Relaxed structures: amorphous Si56Al25Zr19 oxynitride with 24% N

A learned potential made each cell by melting and quenching, and DFT then relaxed it at 0 K.

A cell of the glass, with its volume free (Al9N15O47Si21Zr7), relaxed in r2SCAN+rVV10:
99
Lattice="10.8164 0 0 0 10.8164 0 0 0 10.8164" pbc="T T T"
Si 2.84 6.337 0.008
N 3.494 10.672 0.103
O 1.285 5.942 0.337
Si 2.419 9.35 0.486
O 3.091 7.844 0.572
O 7.428 0.069 0.719
N 7.951 3.027 0.734
Al 8.782 1.381 0.818
Si 0.173 4.88 0.778
O 3.787 5.255 0.842
N 4.974 2.78 1.419
Al 4.047 1.082 1.461
O 9.842 5.708 1.586
Zr 7.52 6.526 1.577
N 1.249 9.758 1.554
O 10.045 0.581 1.663
O 0.748 3.703 1.721
O 6.131 7.823 1.757
Si 6.646 3.109 1.888
Al 10.29 9.518 2
O 2.401 1.651 2.074
N 9.079 8.169 2.059
Zr 6.53 9.713 2.233
O 4.943 10.727 2.386
Al 0.892 0.524 2.48
N 6.583 4.693 2.705
Si 1.75 3.035 2.804
Zr 4.386 4.872 2.768
Si 9.868 6.85 2.809
O 7.251 1.933 2.896
O 3.88 6.623 3.41
O 0.524 6.901 3.391
O 10.789 10.14 3.633
O 0.719 2.002 3.68
N 2.646 4.138 3.682
O 8.713 6.118 3.675
O 7.286 10.345 3.931
Si 6.955 1.083 4.276
Al 7.367 5.285 4.317
Zr 2.196 6.579 4.402
O 5.51 1.499 4.781
O 6.482 6.545 5.102
Si 1.092 1.878 5.343
N 2.045 8.409 5.337
O 8.027 1.517 5.425
Zr 0.25 9.413 5.429
O 4.219 9.969 5.387
N 2.746 1.937 5.535
O 4.756 4.278 5.475
Al 4.182 0.854 5.653
Al 3.023 3.79 5.69
O 7.44 4.09 5.676
O 0.587 3.395 5.826
O 9.977 7.79 5.855
N 0.236 0.641 6.021
O 2.318 5.465 6.083
Si 3.477 8.791 6.12
O 4.408 7.483 6.382
Si 7.898 2.661 6.55
Si 5.97 7.041 6.537
Si 5.925 4.249 6.569
O 9.883 5.354 6.836
Si 10.478 3.879 7.09
Si 10.189 6.92 7.207
O 6.751 8.316 7.166
N 6.311 2.749 7.31
N 9.377 2.636 7.364
O 4.535 0.68 7.464
O 8.678 10.15 7.456
N 6.139 5.652 7.558
O 3.069 3.769 7.669
O 2.968 9.178 7.71
O 0.394 9.604 7.699
Zr 10.174 0.643 7.818
Al 2.17 5.607 7.864
N 0.927 7.023 7.941
Si 8.048 8.754 8.015
O 9.037 7.489 8.218
Si 5.513 1.679 8.34
O 0.79 4.141 8.304
Si 1.464 8.564 8.3
O 1.516 1.54 8.639
Si 2.043 3.109 8.767
O 7.872 4.048 8.915
Zr 3.097 0.188 8.998
O 6.606 0.746 9.057
Si 6.614 5.128 9.147
O 3.092 6.202 9.244
O 4.373 1.99 9.474
O 7.598 9.168 9.55
O 5.34 4.374 9.682
O 1.724 9.277 9.75
O 9.099 0.734 9.883
Si 7.667 10.735 9.902
O 2.474 3.444 10.265
Si 8.436 4.226 10.436
O 10.073 4.236 10.417
N 7.5 5.746 10.543
Al 4.22 3.552 10.66

A cell of the glass, with its volume free (Al9N15O47Si21Zr7), relaxed in r2SCAN+rVV10:
99
Lattice="10.4558 0 0 0 10.4558 0 0 0 10.4558" pbc="T T T"
O 0.158 6.379 0.213
N 6.383 0.898 0.324
Si 1.82 3.226 0.373
N 0.122 3.544 0.601
O 2.847 4.469 0.601
Al 7.122 9.666 0.561
Si 7.107 4.351 0.723
O 0.693 8.778 1.018
Zr 4.761 1.705 1.132
O 2.528 1.929 1.067
Si 3.4 5.942 1.081
N 3.686 9.68 1.13
Al 1.876 10.45 1.088
O 8.24 8.127 1.195
Al 9.582 9.682 1.176
N 5.835 3.517 1.528
N 8.41 5.109 1.621
Si 0.685 7.219 1.552
O 0.184 0.536 1.91
O 8.134 0.003 2.036
N 2.2 6.662 2.003
Si 9.707 3.96 2.133
Si 8.459 6.802 2.181
O 4.519 5.755 2.341
O 8.797 2.633 2.532
Si 5.218 4.318 2.845
N 10.027 7.059 2.83
O 2.147 10.402 2.926
O 4.546 1.18 3.086
Si 8.309 1.207 3.156
O 5.882 8.962 3.171
N 0.371 4.405 3.337
Zr 3.992 9.586 3.254
O 3.74 3.736 3.417
O 7.428 6.88 3.444
Si 0.716 0.551 3.554
Zr 2.641 5.607 3.771
O 6.275 4.402 4.035
O 9.532 0.688 4.138
O 1.346 1.956 4.208
Si 6.817 8.169 4.237
O 7.145 1.422 4.265
N 3.15 7.839 4.532
Al 10.207 6.375 4.581
Zr 3.454 2.066 4.689
O 0.796 9.893 4.799
O 7.969 9.048 4.88
Zr 0.533 3.641 5.224
O 1.378 5.769 5.239
O 3.623 0.144 5.297
O 4.274 5.549 5.299
O 5.815 7.572 5.402
Al 1.583 8.451 5.356
Al 9.545 9.522 5.433
Al 5.662 4.513 5.641
Si 4.266 7.156 5.639
O 10.363 7.848 5.568
O 9.432 5.229 5.652
N 5.03 2.767 6.094
O 2.447 3.386 6.07
Zr 7.065 2.084 6.152
N 9.249 2.713 6.41
O 7.035 4.249 6.728
Al 8.736 4.45 6.987
O 2.085 8.998 6.993
Al 3.586 10.114 6.98
O 3.627 7.065 7.131
O 1.058 1.42 7.247
N 9.484 10.289 7.183
O 5.071 9.371 7.313
Si 9.884 1.455 7.393
Zr 3.878 3.192 7.799
O 7.52 8.895 7.819
O 3.333 1.034 8.048
O 7.102 1.434 8.037
Si 2.518 7.774 8.041
O 5.946 6.935 8.145
Si 6.055 8.564 8.3
O 4.466 4.914 8.427
O 1.426 6.63 8.397
Si 8.936 9.265 8.434
O 9.648 4.923 8.647
O 9.618 7.766 8.606
Si 1.827 1.275 8.67
O 9.826 2.089 8.912
Si 10.411 6.467 9.087
O 2.036 2.881 9.182
O 3.111 8.77 9.156
Si 5.268 6.032 9.297
O 5.123 2.577 9.373
Si 6.667 1.972 9.515
O 1.365 0.309 9.819
Si 9.465 3.404 9.756
N 7.804 3.254 10.033
N 5.832 8.852 9.95
O 8.784 9.892 9.971
O 6.448 5.528 10.271
N 4.115 6.822 10.327
Si 4.222 8.608 10.394

A cell of the glass, with its volume free (Al9N15O47Si21Zr7), relaxed in r2SCAN+rVV10:
99
Lattice="10.6537 0 0 0 10.6537 0 0 0 10.6537" pbc="T T T"
N 7.537 2.734 0.146
Si 8.862 7.18 0.199
O 1.255 10.491 0.18
Al 9.522 2.924 0.417
O 6.106 5.053 0.442
Al 6.776 0.926 0.641
N 4.029 6.979 0.739
O 4.992 0.863 0.753
O 10.329 6.937 0.85
O 6.035 8.756 0.753
O 1.724 5.59 0.991
Si 4.422 8.664 1.004
O 10.275 1.595 1.181
O 9.99 4.347 1.19
Si 6.548 3.758 1.303
Si 1.079 0.906 1.403
O 2.371 1.878 1.43
O 7.893 7.136 1.496
Si 0.173 5.594 1.641
O 5.263 3.019 1.849
Si 3.005 6.196 1.88
Al 4.006 1.817 1.962
O 7.138 0.8 2.399
O 4.157 9.414 2.375
O 7.524 4.017 2.621
O 3.553 4.931 2.626
O 9.503 8.974 2.645
O 2.514 7.389 2.834
O 1.019 0.125 2.852
Si 8.309 7.92 2.864
O 0.338 5.621 3.238
O 7.036 8.826 3.248
O 3.911 1.207 3.667
Si 7.132 10.36 3.678
Al 7.374 5.443 3.842
O 5.824 6.131 3.809
N 8.677 6.738 4.011
Al 4.207 10.086 3.968
Al 4.357 5.322 4.107
Zr 10.558 9.829 4.118
Zr 8.121 2.485 4.187
O 8.521 0.227 4.386
Si 2.3 7.64 4.449
Si 10.299 6.462 4.501
O 10.016 2.54 4.62
O 4.736 3.726 4.737
N 0.616 7.874 4.67
O 5.838 10.401 4.692
Al 3.665 2.345 5.016
N 3.094 9.071 5.023
O 1.969 2.598 5.216
N 3.069 6.235 5.175
N 7.679 4.323 5.284
O 6.83 1.891 5.586
Si 0.548 2.02 5.601
N 0.417 0.375 5.919
O 10.215 5.567 5.867
Zr 6.034 3.626 6.428
Al 8.637 5.291 6.543
O 4.349 2.143 6.652
Si 3.112 5.622 6.721
Zr 3.368 8.851 7.027
Zr 6.559 0.304 7.051
O 0.033 2.788 7.149
O 4.543 4.912 7.088
O 7.835 9.601 7.056
O 2.134 4.397 7.307
O 10.424 8.752 7.363
O 4.974 9.794 7.379
Si 0.49 10.196 7.404
O 8.214 6.847 7.468
O 2.886 6.897 7.772
Al 8.841 8.491 7.93
N 7.962 1.849 8.048
N 7.528 4.544 8.054
N 2.013 9.947 8.124
Si 9.604 1.871 8.216
Zr 3.679 3.089 8.437
Si 0.797 3.829 8.359
O 10.287 0.468 8.483
O 5.704 2.993 8.72
O 0.401 5.329 8.847
Si 7.459 6.103 8.773
Si 7.289 3.081 9.011
O 3.819 1.248 9.141
O 1.843 3.038 9.288
O 9.977 3.034 9.334
N 6.085 7.056 9.334
Zr 2.002 6.24 9.592
N 6.371 10.468 9.563
O 3.87 5.094 9.658
N 8.415 8.47 9.785
Si 2.075 9.575 9.807
Si 4.677 0.169 9.917
O 1.511 8.045 9.938
Si 6.72 8.735 9.928
O 8.521 5.857 9.979
Si 5.049 6.045 10.344
N 3.738 9.447 10.259

A cell of the glass, with its volume free (Al10N14O48Si20Zr7), relaxed in r2SCAN+rVV10:
99
Lattice="10.5834 0 0 0 10.5834 0 0 0 10.5834" pbc="T T T"
O 4.801 6.628 0.089
N 7.838 1.314 0.231
N 6.772 8.465 0.17
O 2.314 5.946 0.339
O 6.458 4.089 0.44
Zr 1.541 7.829 0.447
O 1.541 10.307 0.395
Si 3.862 5.368 0.453
Zr 0.645 4.432 0.576
O 10.293 6.915 0.552
O 1.497 2.692 0.849
Si 0.968 1.173 1.133
O 8.811 9.61 1.126
Zr 8.489 7.546 1.189
Si 3.197 10.155 1.157
N 5.475 2.196 1.606
N 3.039 8.56 1.675
Al 8.634 0.682 1.837
Si 5.734 3.851 1.882
N 4.301 4.843 2.014
O 2.618 0.741 2.207
O 5.076 10.132 2.195
N 10.306 1.181 2.29
O 0.976 5.201 2.449
Si 5.655 0.988 2.733
Al 4.455 8.58 2.857
O 6.803 4.301 3.006
O 7.326 0.762 3.103
N 8.35 6.698 3.104
O 5.264 7.079 3.25
Si 4.268 5.805 3.475
O 0.321 7.496 3.632
Si 1.244 6.149 3.729
Si 0.163 1.271 3.921
Si 7.815 5.237 3.852
O 4.675 1.392 3.981
N 2.85 6.67 4.04
Al 2.923 0.404 4.079
O 9.11 4.259 4.137
O 8.984 9.223 4.121
Si 9.354 7.662 4.172
O 1.199 0.14 4.303
O 0.763 2.769 4.296
N 3.765 9.352 4.539
O 4.487 4.663 4.616
Al 7.982 10.531 4.693
O 9.389 1.3 4.868
Si 10.479 3.98 4.937
O 6.407 9.77 4.922
O 0.84 5.268 5.042
O 7.059 5.485 5.283
Si 3.161 7.876 5.253
Zr 4.433 2.912 5.494
O 3.034 1.297 5.633
O 9.253 6.987 5.645
Si 5.103 9.455 5.764
O 6.26 2.524 6.09
N 4.634 7.811 6.234
O 1.928 7.996 6.316
O 8.23 0.258 6.531
O 10.115 3.561 6.515
Al 9.768 1.685 6.679
Zr 7.797 6.401 6.819
Si 2.381 1.63 7.091
O 7.507 8.336 7.105
O 5.13 10.495 7.086
N 3.168 3.149 7.219
N 0.787 1.145 7.265
O 0.45 6.26 7.641
Si 8.299 9.594 7.626
Zr 6.787 1.584 7.703
Si 1.644 7.281 7.769
Si 4.532 7.411 7.864
Al 10.356 4.696 7.983
O 3.169 6.361 8.013
O 2.916 0.461 8.229
O 8.624 5.144 8.197
O 9.769 9.432 8.211
O 8.902 1.918 8.268
O 5.916 6.659 8.421
Al 2.864 4.377 8.5
O 4.455 8.762 8.747
O 7.365 10.275 8.748
Zr 0.87 10.35 8.82
Si 4.378 10.453 8.797
O 6.838 3.189 8.922
O 1.161 4.275 9.04
O 5.368 1.227 9.143
N 1.619 8.37 9.055
Al 7.797 4.502 9.778
Si 9.141 2.09 9.925
O 3.902 4.24 9.887
Si 6.211 7.09 10.063
O 10.481 1.142 10.203
N 9.381 3.707 10.398
O 7.565 6.179 10.396
O 4.005 10.478 10.421
Al 6.162 2.321 10.452
Al 7.525 10.039 10.459

A cell of the glass, with its volume free (Al9N15O47Si21Zr7), relaxed in r2SCAN+rVV10:
99
Lattice="10.7536 0 0 0 10.7536 0 0 0 10.7536" pbc="T T T"
O 10.345 2.509 0.084
Si 0.688 5.962 0.153
Si 6.278 1.088 0.569
O 2.457 2.173 0.574
Si 3.871 2.96 0.633
Al 0.575 8.894 0.568
O 7.686 1.751 0.902
O 8.966 4.44 1.142
O 0.664 7.273 1.074
N 0.89 4.603 1.19
O 6.141 10.329 1.173
O 5.099 2.015 1.289
Si 10.324 3.584 1.396
O 4.396 8.416 1.421
N 3.945 4.233 1.769
Zr 4.672 6.311 1.865
O 0.019 9.896 1.891
Si 5.341 9.451 2.275
Al 2.261 4.614 2.4
O 10.061 2.706 2.717
O 6.003 5.496 2.891
O 2.871 6.291 2.917
O 1.906 0.488 2.958
O 4.437 10.434 3.14
O 6.203 8.45 3.203
O 1.716 8.592 3.271
Si 0.86 9.999 3.27
O 7.505 3.373 3.364
Zr 5.552 3.535 3.397
Si 3.292 0.645 3.742
O 1.669 3.87 3.825
Si 9.017 3.186 3.89
O 3.969 2.097 4.039
Si 2.145 7.259 4.042
N 9.747 4.609 4.54
O 1.004 6.288 4.641
Si 0.698 4.678 4.792
Al 6.806 8.235 4.807
N 0.318 10.149 4.91
O 8.885 1.954 4.972
O 6.156 1.611 5.1
O 5.221 4.294 5.2
O 3.173 7.696 5.2
N 3.072 0.173 5.381
O 7.365 6.613 5.433
O 8.004 9.359 5.385
Al 9.132 6.019 5.489
Al 4.517 1.415 5.822
Al 9.706 9.287 5.779
Si 7.564 1.799 5.908
Si 1.456 0.106 6.03
O 9.854 7.535 6.01
O 5.678 8.62 6.11
O 1.01 4.221 6.322
O 0.88 1.575 6.417
Zr 3.687 8.977 6.582
Si 5.711 3.941 6.685
N 7.3 3.266 6.771
O 7.768 0.669 7.024
Si 7.256 6.379 7.119
O 5.048 0.156 7.158
Si 0.697 2.941 7.25
N 4.459 2.756 7.289
N 8.772 5.529 7.306
Zr 6.863 9.721 7.424
N 1.839 9.895 7.405
N 5.967 5.404 7.638
O 9.724 9.616 7.593
O 9.891 2.996 7.73
Si 8.529 3.89 7.803
O 1.014 6.855 7.786
O 3.197 5.142 7.88
O 7.66 7.757 7.885
Zr 9.925 7.296 8.207
N 3.509 7.778 8.289
Si 3.306 3.6 8.398
Si 2.436 6.472 8.459
Al 4.798 1.252 8.577
N 1.747 2.95 8.596
Si 2.085 10.294 9.004
Si 9.987 10.343 9.044
O 5.82 9.248 9.131
O 3.426 0.394 9.293
O 0.69 0.458 9.401
O 8.867 0.606 9.45
N 8.039 3.791 9.465
Zr 5.856 4.995 9.637
O 6.081 1.172 9.72
N 4.318 3.468 9.807
N 10.043 5.926 9.883
O 10.196 8.958 9.896
O 2.069 6.085 10.011
Zr 4.324 8.461 10.01
Al 1.199 2.132 10.138
Al 8.621 2.133 10.256
O 2.097 9.245 10.293
Si 8.663 5.134 10.459
O 4.79 6.466 10.532
O 7.31 6.013 10.59

A cell of the glass, with its volume free (Al9N15O47Si21Zr7), relaxed in r2SCAN+rVV10:
99
Lattice="10.5999 0 0 0 10.5999 0 0 0 10.5999" pbc="T T T"
O 3.399 4.207 0.017
Si 0.233 1.446 0.222
Zr 5.529 0.887 0.275
N 1.905 1.805 0.261
O 10.249 10.45 0.319
N 8.573 4.746 0.394
O 5.804 9.079 0.463
N 0.654 4.795 0.866
O 9.945 2.313 1.159
O 5.356 2.588 1.273
O 3.997 0.34 1.384
O 6.905 6.878 1.376
Zr 2.244 8.433 1.503
O 8.124 9.209 1.509
Si 2.611 1.13 1.659
Si 7.745 5.548 1.676
Si 6.746 8.458 1.667
Al 9.794 3.978 1.756
O 2.956 6.527 1.777
Zr 2.325 4.744 1.889
Al 9.719 9.541 2.033
N 0.351 8.141 2.221
O 1.49 0.14 2.272
O 7.343 1.827 2.437
O 6.816 4.514 2.497
Si 6.202 3.033 2.567
O 9.111 5.711 2.561
O 2.948 2.363 2.683
O 6.054 8.672 3.116
N 3.281 8.966 3.229
N 9.535 0.21 3.347
Al 10.45 6.677 3.268
O 9.411 3.065 3.429
Si 8.571 1.58 3.525
O 0.834 5.106 3.46
Al 0.66 0.3 3.862
O 5.234 3.106 3.881
Si 4.776 9.35 3.865
Al 4.051 1.822 4
N 5.156 0.358 4.306
O 1.026 1.862 4.507
O 9.721 7.298 4.704
Zr 0.315 3.657 4.909
Al 2.579 8.699 4.916
N 7.622 1.662 5.019
O 1.617 10.176 5.225
O 1.913 7.156 5.265
O 4.446 8.656 5.432
Si 6.251 0.715 5.577
O 3.333 2.174 5.552
O 2.015 4.457 5.71
O 7.253 7.07 5.744
N 4.28 5.846 5.878
N 9.166 4.071 5.998
Si 8.843 7.413 6
Al 1.936 1.2 6.142
Si 7.884 2.965 6.092
Si 2.572 5.93 6.069
Zr 4.586 3.783 6.226
O 6.537 3.822 6.206
O 6.76 10.014 6.421
Zr 5.485 7.288 6.532
O 0.58 2.275 6.813
O 8.961 8.861 6.757
O 5.391 1.426 6.888
O 9.374 6.484 7.234
O 8.269 2.065 7.433
Si 9.16 4.911 7.462
Si 7.71 9.428 7.601
N 2.791 0.475 7.696
O 2.214 6.006 7.665
O 2.61 8.493 7.852
Si 4.392 0.83 8.111
O 4.421 4.13 8.092
Si 0.547 3.035 8.226
O 6.762 8.23 8.247
O 7.806 4.665 8.36
N 10.41 4.488 8.52
O 0.481 9.903 8.543
O 2.06 3.111 8.661
Si 2.749 7.111 8.707
Si 2.116 9.83 8.663
Si 8.55 1.485 8.856
O 5.172 10.182 8.88
N 8.423 10.377 8.899
N 4.444 6.946 9.027
O 10.227 1.855 9.236
Al 5.437 8.489 9.434
N 4.384 1.846 9.499
Al 4.617 5.098 9.516
Si 9.853 9.509 9.525
O 7.584 2.359 9.87
Si 3.015 2.766 9.888
Si 7.494 4.095 9.852
O 9.666 7.972 9.874
Zr 10.519 5.989 10.035
O 1.73 6.971 9.968
O 2.487 9.533 10.231
O 6.081 4.663 10.275
